Relaxed crystal structures

LaPt2Si (Cmcm), relaxed in r2SCAN:
{"group": "Cmcm", "cell": {"a": 4.157, "b": 18.341, "c": 4.195}, "sites": [["La", "4c", 0, 0.1016, 0.25], ["Si", "4c", 0, 0.3201, 0.25], ["Pt", "4c", 0, 0.4502, 0.25], ["Pt", "4c", 0, 0.7518, 0.25]]}

SrRhSi2 (Cmcm), relaxed in r2SCAN:
{"group": "Cmcm", "cell": {"a": 4.473, "b": 17.273, "c": 4.049}, "sites": [["Sr", "4c", 0, 0.1044, 0.25], ["Rh", "4c", 0, 0.3191, 0.25], ["Si", "4c", 0, 0.4596, 0.25], ["Si", "4c", 0, 0.7523, 0.25]]}

YRhSi2 (Cmcm), relaxed in r2SCAN:
{"group": "Cmcm", "cell": {"a": 4.12, "b": 16.651, "c": 4.121}, "sites": [["Y", "4c", 0, 0.105, 0.25], ["Rh", "4c", 0, 0.3227, 0.25], ["Si", "4c", 0, 0.462, 0.25], ["Si", "4c", 0, 0.7495, 0.25]]}

LaRhGeSi (Cmcm), relaxed in r2SCAN:
{"group": "Cmcm", "cell": {"a": 4.325, "b": 17.266, "c": 4.269}, "sites": [["La", "4c", 0, 0.1086, 0.25], ["Rh", "4c", 0, 0.3162, 0.25], ["Ge", "4c", 0, 0.458, 0.25], ["Si", "4c", 0, 0.75, 0.25]]}

LaRhAlSi (Cmcm), relaxed in r2SCAN:
{"group": "Cmcm", "cell": {"a": 4.377, "b": 17.744, "c": 4.127}, "sites": [["La", "4c", 0, 0.1003, 0.25], ["Rh", "4c", 0, 0.3275, 0.25], ["Si", "4c", 0, 0.462, 0.25], ["Al", "4c", 0, 0.7513, 0.25]]}

LaIrAlSi (Cmcm), relaxed in r2SCAN:
{"group": "Cmcm", "cell": {"a": 4.358, "b": 17.833, "c": 4.139}, "sites": [["La", "4c", 0, 0.102, 0.25], ["Ir", "4c", 0, 0.3295, 0.25], ["Si", "4c", 0, 0.4628, 0.25], ["Al", "4c", 0, 0.7513, 0.25]]}

LaRh2Si (Cmcm), relaxed in r2SCAN:
{"group": "Cmcm", "cell": {"a": 4.096, "b": 17.99, "c": 4.09}, "sites": [["La", "4c", 0, 0.0971, 0.25], ["Si", "4c", 0, 0.3189, 0.25], ["Rh", "4c", 0, 0.4509, 0.25], ["Rh", "4c", 0, 0.7506, 0.25]]}

ThRuSi2 (Cmcm), relaxed in PBEsol:
{"group": "Cmcm", "cell": {"a": 4.142, "b": 16.916, "c": 4.173}, "sites": [["Th", "4c", 0, 0.1066, 0.25], ["Ru", "4c", 0, 0.324, 0.25], ["Si", "4c", 0, 0.4629, 0.25], ["Si", "4c", 0, 0.7498, 0.25]]}

ThRhSi2 (Cmcm), relaxed in PBEsol:
{"group": "Cmcm", "cell": {"a": 4.182, "b": 16.677, "c": 4.177}, "sites": [["Th", "4c", 0, 0.1051, 0.25], ["Rh", "4c", 0, 0.3219, 0.25], ["Si", "4c", 0, 0.4631, 0.25], ["Si", "4c", 0, 0.7504, 0.25]]}

ThRuSi2 (Cmcm), relaxed in r2SCAN:
{"group": "Cmcm", "cell": {"a": 4.199, "b": 16.936, "c": 4.214}, "sites": [["Th", "4c", 0, 0.1073, 0.25], ["Ru", "4c", 0, 0.3233, 0.25], ["Si", "4c", 0, 0.4624, 0.25], ["Si", "4c", 0, 0.75, 0.25]]}

LaReSi2 (Cmcm), relaxed in PBEsol:
{"group": "Cmcm", "cell": {"a": 4.237, "b": 17.429, "c": 4.111}, "sites": [["La", "4c", 0, 0.101, 0.25], ["Si", "4c", 0, 0.321, 0.25], ["Si", "4c", 0, 0.4647, 0.25], ["Re", "4c", 0, 0.7507, 0.25]]}

LaCoSi2 (Cmcm), relaxed in PBEsol:
{"group": "Cmcm", "cell": {"a": 4.169, "b": 16.436, "c": 4.066}, "sites": [["La", "4c", 0, 0.1084, 0.25], ["Co", "4c", 0, 0.3188, 0.25], ["Si", "4c", 0, 0.4566, 0.25], ["Si", "4c", 0, 0.75, 0.25]]}

ThRhAlSi (Cmcm), relaxed in r2SCAN:
{"group": "Cmcm", "cell": {"a": 4.153, "b": 17.699, "c": 4.193}, "sites": [["Th", "4c", 0, 0.1021, 0.25], ["Rh", "4c", 0, 0.3322, 0.25], ["Si", "4c", 0, 0.4655, 0.25], ["Al", "4c", 0, 0.75, 0.25]]}

CaIrSi2 (Cmcm), relaxed in r2SCAN:
{"group": "Cmcm", "cell": {"a": 4.313, "b": 17.336, "c": 3.912}, "sites": [["Ca", "4c", 0, 0.1047, 0.25], ["Ir", "4c", 0, 0.3235, 0.25], ["Si", "4c", 0, 0.4604, 0.25], ["Si", "4c", 0, 0.7544, 0.25]]}

CaRhSi2 (Cmcm), relaxed in PBEsol:
{"group": "Cmcm", "cell": {"a": 4.236, "b": 17.252, "c": 3.902}, "sites": [["Ca", "4c", 0, 0.1042, 0.25], ["Rh", "4c", 0, 0.3235, 0.25], ["Si", "4c", 0, 0.4603, 0.25], ["Si", "4c", 0, 0.7538, 0.25]]}
